Relaxed structures from a DFT study of MoCl adsorbed on Mo(110) precovered with 10.7 O per nm²

They can include metastable forms and reference structures, such as a clean host or a free molecule. Learned potentials proposed many of the starting structures, and made any amorphous part.

A slab (ClMo65O12), relaxed in rev-vdW-DF2 with the first 32 atoms held:
78
Lattice="10.9074 0 0 -3.6358 10.2836 0 0 0 25" pbc="T T F"
Mo 0 0 6
Mo 2.727 0 6
Mo 5.454 0 6
Mo 8.181 0 6
Mo -0.909 2.571 6
Mo 1.818 2.571 6
Mo 4.545 2.571 6
Mo 7.272 2.571 6
Mo -1.818 5.142 6
Mo 0.909 5.142 6
Mo 3.636 5.142 6
Mo 6.363 5.142 6
Mo -2.727 7.713 6
Mo 0 7.713 6
Mo 2.727 7.713 6
Mo 5.454 7.713 6
Mo 0.909 1.285 8.226
Mo 3.636 1.285 8.226
Mo 6.363 1.285 8.226
Mo 9.089 1.285 8.226
Mo 0 3.856 8.226
Mo 2.727 3.856 8.226
Mo 5.454 3.856 8.226
Mo 8.181 3.856 8.226
Mo -0.909 6.427 8.226
Mo 1.818 6.427 8.226
Mo 4.545 6.427 8.226
Mo 7.272 6.427 8.226
Mo -1.818 8.998 8.226
Mo 0.909 8.998 8.226
Mo 3.636 8.998 8.226
Mo 6.363 8.998 8.226
Mo 4.552 2.538 10.431
Mo 6.378 5.134 10.431
Mo -2.699 7.713 10.43
Mo -0.894 2.562 10.463
Mo 1.82 2.562 10.478
Mo 7.28 2.562 10.482
Mo -1.809 5.135 10.464
Mo 0.931 5.129 10.452
Mo 3.664 5.124 10.467
Mo 0.039 7.687 10.493
Mo 2.774 7.682 10.485
Mo 5.489 7.687 10.472
Mo -3.624 10.277 10.484
Mo -0.884 10.265 10.47
Mo 1.858 10.261 10.506
Mo 4.57 10.271 10.467
Mo 2.719 3.752 12.637
Mo 8.195 3.776 12.649
Mo -0.772 6.429 12.646
Mo 6.473 8.991 12.642
Mo 0.97 1.237 12.732
Mo 3.695 1.173 12.702
Mo 6.445 1.199 12.722
Mo 9.132 1.24 12.743
Mo -0.031 3.847 12.745
Mo 5.395 3.789 12.67
Mo 1.978 6.319 12.743
Mo 4.701 6.367 12.713
Mo 7.378 6.407 12.725
Mo 1.057 8.928 12.745
Mo -1.69 8.974 12.693
Mo 3.793 8.913 12.757
O 2.291 0.308 13.915
O 5.03 0.28 13.903
O 7.755 0.256 13.926
O 10.461 0.293 13.889
O 4.008 2.839 13.852
O 1.339 2.902 13.875
O 9.492 2.915 13.909
O 0.507 5.477 13.881
O 2.41 7.946 13.907
O -0.382 8.016 13.872
O 7.766 8.056 13.854
O 6.79 3.151 14.081
Mo 6.333 5.067 14.536
Cl 4.818 6.681 15.309

A slab (ClMo65O12), relaxed in rev-vdW-DF2 with the first 32 atoms held:
78
Lattice="10.9074 0 0 -3.6358 10.2836 0 0 0 25" pbc="T T F"
Mo 0 0 6
Mo 2.727 0 6
Mo 5.454 0 6
Mo 8.181 0 6
Mo -0.909 2.571 6
Mo 1.818 2.571 6
Mo 4.545 2.571 6
Mo 7.272 2.571 6
Mo -1.818 5.142 6
Mo 0.909 5.142 6
Mo 3.636 5.142 6
Mo 6.363 5.142 6
Mo -2.727 7.713 6
Mo 0 7.713 6
Mo 2.727 7.713 6
Mo 5.454 7.713 6
Mo 0.909 1.285 8.226
Mo 3.636 1.285 8.226
Mo 6.363 1.285 8.226
Mo 9.089 1.285 8.226
Mo 0 3.856 8.226
Mo 2.727 3.856 8.226
Mo 5.454 3.856 8.226
Mo 8.181 3.856 8.226
Mo -0.909 6.427 8.226
Mo 1.818 6.427 8.226
Mo 4.545 6.427 8.226
Mo 7.272 6.427 8.226
Mo -1.818 8.998 8.226
Mo 0.909 8.998 8.226
Mo 3.636 8.998 8.226
Mo 6.363 8.998 8.226
Mo 5.439 0.049 10.435
Mo 8.175 0.002 10.444
Mo 7.271 2.571 10.429
Mo -1.801 5.098 10.43
Mo 6.375 5.134 10.44
Mo 5.454 7.709 10.426
Mo 2.722 0.009 10.485
Mo 10.002 2.509 10.492
Mo 1.818 2.571 10.495
Mo 4.538 2.629 10.499
Mo 0.906 5.141 10.48
Mo 3.634 5.199 10.484
Mo 0.003 7.716 10.475
Mo 8.183 7.654 10.476
Mo 2.726 7.77 10.477
Mo 7.278 10.221 10.486
Mo 1.027 0.951 12.728
Mo 9.109 1.241 12.717
Mo 6.37 1.258 12.671
Mo 3.559 1.677 12.742
Mo 0.099 3.459 12.729
Mo 8.182 3.881 12.671
Mo 2.576 4.213 12.704
Mo -0.802 6.077 12.651
Mo 4.539 6.433 12.685
Mo 7.265 6.417 12.679
Mo 1.698 6.769 12.697
Mo -1.7 8.659 12.69
Mo 3.639 8.996 12.679
Mo 6.36 8.981 12.687
Mo 0.794 9.354 12.654
Mo 5.446 3.885 12.759
O 2.761 0.005 13.715
O 0.851 5.147 13.711
O -0.002 7.718 13.702
O 1.802 2.573 13.762
O 10.407 0.259 13.915
O 4.116 4.856 13.908
O 8.604 5.508 13.878
O 3.243 7.424 13.886
O 7.662 7.997 13.879
O 2.311 9.923 13.873
O 5.171 2.255 14.07
O 9.157 2.779 14.16
Mo 7.174 2.695 14.586
Cl 6.674 3.457 16.672

A slab (ClMo65O12), relaxed in rev-vdW-DF2 with the first 32 atoms held:
78
Lattice="10.9074 0 0 -3.6358 10.2836 0 0 0 25" pbc="T T F"
Mo 0 0 6
Mo 2.727 0 6
Mo 5.454 0 6
Mo 8.181 0 6
Mo -0.909 2.571 6
Mo 1.818 2.571 6
Mo 4.545 2.571 6
Mo 7.272 2.571 6
Mo -1.818 5.142 6
Mo 0.909 5.142 6
Mo 3.636 5.142 6
Mo 6.363 5.142 6
Mo -2.727 7.713 6
Mo 0 7.713 6
Mo 2.727 7.713 6
Mo 5.454 7.713 6
Mo 0.909 1.285 8.226
Mo 3.636 1.285 8.226
Mo 6.363 1.285 8.226
Mo 9.089 1.285 8.226
Mo 0 3.856 8.226
Mo 2.727 3.856 8.226
Mo 5.454 3.856 8.226
Mo 8.181 3.856 8.226
Mo -0.909 6.427 8.226
Mo 1.818 6.427 8.226
Mo 4.545 6.427 8.226
Mo 7.272 6.427 8.226
Mo -1.818 8.998 8.226
Mo 0.909 8.998 8.226
Mo 3.636 8.998 8.226
Mo 6.363 8.998 8.226
Mo 7.269 2.561 10.439
Mo 1.814 10.269 10.397
Mo 4.555 10.272 10.43
Mo 2.71 0.018 10.463
Mo 10.893 0 10.464
Mo 1.816 2.565 10.478
Mo 4.516 2.588 10.517
Mo 9.997 2.553 10.461
Mo -1.765 5.146 10.458
Mo 0.943 5.115 10.457
Mo 3.655 5.145 10.486
Mo 6.368 5.134 10.472
Mo -2.695 7.702 10.496
Mo 0.044 7.71 10.507
Mo 2.773 7.713 10.464
Mo 5.465 7.722 10.457
Mo 6.323 1.193 12.496
Mo 3.67 1.276 12.691
Mo 9.116 1.282 12.729
Mo -0.039 3.593 12.706
Mo 2.609 3.958 12.674
Mo 8.243 3.954 12.682
Mo -0.665 6.255 12.711
Mo 7.329 6.436 12.668
Mo 1.984 6.519 12.662
Mo -1.787 8.92 12.656
Mo 0.872 8.999 12.655
Mo 3.654 9.019 12.712
Mo 6.378 8.999 12.703
Mo 0.962 1.142 12.809
Mo 5.524 3.796 12.782
Mo 4.719 6.404 12.819
O 0.899 5.127 13.739
O -0.475 8.021 13.842
O 10.461 0.323 13.932
O 2.283 2.226 13.861
O 4.135 4.797 13.871
O 8.674 5.574 13.858
O 4.98 8.035 13.914
O 7.725 8.046 13.851
O 2.233 8.09 13.88
O 7.584 0.55 14.026
O 5.173 2.065 13.995
O 9.346 2.912 14.117
Mo 7.24 2.535 14.483
Cl 6.775 3.962 16.182

A slab (ClMo65O12), relaxed in rev-vdW-DF2 with the first 32 atoms held:
78
Lattice="10.9074 0 0 -3.6358 10.2836 0 0 0 25" pbc="T T F"
Mo 0 0 6
Mo 2.727 0 6
Mo 5.454 0 6
Mo 8.181 0 6
Mo -0.909 2.571 6
Mo 1.818 2.571 6
Mo 4.545 2.571 6
Mo 7.272 2.571 6
Mo -1.818 5.142 6
Mo 0.909 5.142 6
Mo 3.636 5.142 6
Mo 6.363 5.142 6
Mo -2.727 7.713 6
Mo 0 7.713 6
Mo 2.727 7.713 6
Mo 5.454 7.713 6
Mo 0.909 1.285 8.226
Mo 3.636 1.285 8.226
Mo 6.363 1.285 8.226
Mo 9.089 1.285 8.226
Mo 0 3.856 8.226
Mo 2.727 3.856 8.226
Mo 5.454 3.856 8.226
Mo 8.181 3.856 8.226
Mo -0.909 6.427 8.226
Mo 1.818 6.427 8.226
Mo 4.545 6.427 8.226
Mo 7.272 6.427 8.226
Mo -1.818 8.998 8.226
Mo 0.909 8.998 8.226
Mo 3.636 8.998 8.226
Mo 6.363 8.998 8.226
Mo 7.267 2.55 10.444
Mo -1.798 5.089 10.42
Mo 6.371 5.128 10.446
Mo 5.467 7.717 10.419
Mo 4.547 10.267 10.43
Mo 5.422 0.016 10.457
Mo 10.011 2.516 10.481
Mo 1.826 2.568 10.485
Mo 4.521 2.636 10.471
Mo 0.925 5.113 10.471
Mo 3.645 5.198 10.473
Mo 8.192 7.646 10.466
Mo 0.053 7.698 10.524
Mo 2.737 7.743 10.49
Mo -3.619 10.238 10.494
Mo -0.906 10.277 10.494
Mo 6.309 1.304 12.522
Mo -0.787 6.048 12.649
Mo 4.594 6.429 12.65
Mo 1.022 0.944 12.738
Mo 9.165 1.23 12.737
Mo 3.591 1.635 12.726
Mo 0.11 3.451 12.735
Mo 8.226 3.843 12.696
Mo 2.604 4.235 12.683
Mo 7.283 6.384 12.676
Mo -1.706 8.635 12.665
Mo 6.404 8.926 12.686
Mo 3.767 9.044 12.664
Mo 5.491 3.872 12.778
Mo 1.701 6.809 12.823
Mo 0.756 9.379 12.811
O 1.848 2.567 13.739
O 0.904 5.17 13.713
O -0.184 7.696 13.747
O -0.835 10.28 13.742
O 2.263 8.438 13.833
O 10.448 0.196 13.925
O 4.151 4.92 13.891
O 8.632 5.466 13.865
O 7.711 7.954 13.881
O 7.581 0.52 13.982
O 5.204 2.218 14.062
O 9.348 2.811 14.149
Mo 7.275 2.507 14.544
Cl 6.842 4.011 16.186

A slab (Mo64O12), relaxed in rev-vdW-DF2 with the first 32 atoms held:
76
Lattice="10.9074 0 0 -3.6358 10.2836 0 0 0 25" pbc="T T F"
Mo 0 0 6
Mo 2.727 0 6
Mo 5.454 0 6
Mo 8.181 0 6
Mo -0.909 2.571 6
Mo 1.818 2.571 6
Mo 4.545 2.571 6
Mo 7.272 2.571 6
Mo -1.818 5.142 6
Mo 0.909 5.142 6
Mo 3.636 5.142 6
Mo 6.363 5.142 6
Mo -2.727 7.713 6
Mo 0 7.713 6
Mo 2.727 7.713 6
Mo 5.454 7.713 6
Mo 0.909 1.285 8.226
Mo 3.636 1.285 8.226
Mo 6.363 1.285 8.226
Mo 9.089 1.285 8.226
Mo 0 3.856 8.226
Mo 2.727 3.856 8.226
Mo 5.454 3.856 8.226
Mo 8.181 3.856 8.226
Mo -0.909 6.427 8.226
Mo 1.818 6.427 8.226
Mo 4.545 6.427 8.226
Mo 7.272 6.427 8.226
Mo -1.818 8.998 8.226
Mo 0.909 8.998 8.226
Mo 3.636 8.998 8.226
Mo 6.363 8.998 8.226
Mo -1.803 5.124 10.446
Mo 6.388 5.122 10.403
Mo -0.898 2.565 10.469
Mo 1.831 2.556 10.481
Mo 4.568 2.566 10.485
Mo 7.291 2.576 10.486
Mo 0.912 5.131 10.455
Mo 3.643 5.146 10.454
Mo -2.716 7.682 10.467
Mo 0.031 7.678 10.494
Mo 2.754 7.69 10.466
Mo 5.465 7.687 10.462
Mo -3.616 10.267 10.482
Mo -0.873 10.257 10.492
Mo 1.858 10.263 10.491
Mo 4.561 10.281 10.469
Mo 2.698 3.763 12.639
Mo 4.651 6.37 12.574
Mo 7.332 6.435 12.643
Mo 6.493 9.006 12.649
Mo 0.982 1.236 12.743
Mo 3.722 1.173 12.74
Mo 6.439 1.205 12.718
Mo 9.163 1.258 12.721
Mo -0.058 3.811 12.735
Mo 5.407 3.828 12.669
Mo 8.12 3.856 12.681
Mo -0.819 6.399 12.655
Mo 1.079 8.944 12.737
Mo -1.66 8.974 12.722
Mo 3.854 8.98 12.746
Mo 1.907 6.229 12.782
O 4.017 2.888 13.85
O 3.226 7.356 13.797
O 7.788 7.996 13.837
O 5.049 0.244 13.93
O 2.3 0.305 13.939
O 7.768 0.271 13.923
O 10.462 0.293 13.895
O 1.323 2.898 13.884
O 6.723 2.925 13.856
O 9.427 2.938 13.905
O 0.461 5.455 13.898
O -0.321 7.995 13.862
